Relaxed crystal structures

NaCaAlSi2O7 (P21), relaxed in r2SCAN:
{"group": "P2_1", "cell": {"a": 5.047, "b": 7.615, "c": 7.637, "beta": 91.11}, "sites": [["Na", "2a", 0.0113, 0, 0.4289], ["Ca", "2a", 0.0111, 0.3161, 0.0951], ["Al", "2a", 0.4993, 0.1609, 0.7546], ["Si", "2a", 0.4572, 0.8024, 0.6104], ["Si", "2a", 0.4473, 0.518, 0.8944], ["O", "2a", 0.2392, 0.0188, 0.0854], ["O", "2a", 0.2292, 0.3072, 0.3723], ["O", "2a", 0.2929, 0.5847, 0.0715], ["O", "2a", 0.3112, 0.982, 0.6785], ["O", "2a", 0.3105, 0.3286, 0.8505], ["O", "2a", 0.3316, 0.7558, 0.4186], ["O", "2a", 0.3279, 0.6521, 0.7427]]}

Ca3Al3TaSi2O14 (P321), relaxed in r2SCAN:
{"group": "P321", "cell": {"a": 8.019, "c": 4.909}, "sites": [["Ca", "3e", 0.4231, 0, 0], ["Al", "3f", 0.7428, 0, 0.5], ["Ta", "1a", 0, 0, 0], ["Si", "2d", "1/3", "2/3", 0.4559], ["O", "2d", "1/3", "2/3", 0.7814], ["O", "6g", 0.0917, 0.2269, 0.7586], ["O", "6g", 0.1551, 0.6834, 0.3198]]}

NaCaAlSi2O7 (Cmm2), relaxed in r2SCAN:
{"group": "Cmm2", "cell": {"a": 10.757, "b": 10.822, "c": 5.038}, "sites": [["Ca", "4e", 0, 0.1621, 0.511], ["Na", "4d", 0.3432, 0, 0.48], ["Al", "4c", 0.25, 0.25, -0.0045], ["Si", "4e", 0, 0.357, 0.9504], ["Si", "4d", 0.1424, 0, 0.0447], ["O", "2a", 0, 0, 0.1789], ["O", "2b", 0, 0.5, 0.8408], ["O", "4e", 0, 0.3446, 0.2634], ["O", "4d", 0.1349, 0, 0.7294], ["O", "8f", 0.1198, 0.2916, 0.804], ["O", "8f", 0.2042, 0.1214, 0.1835]]}
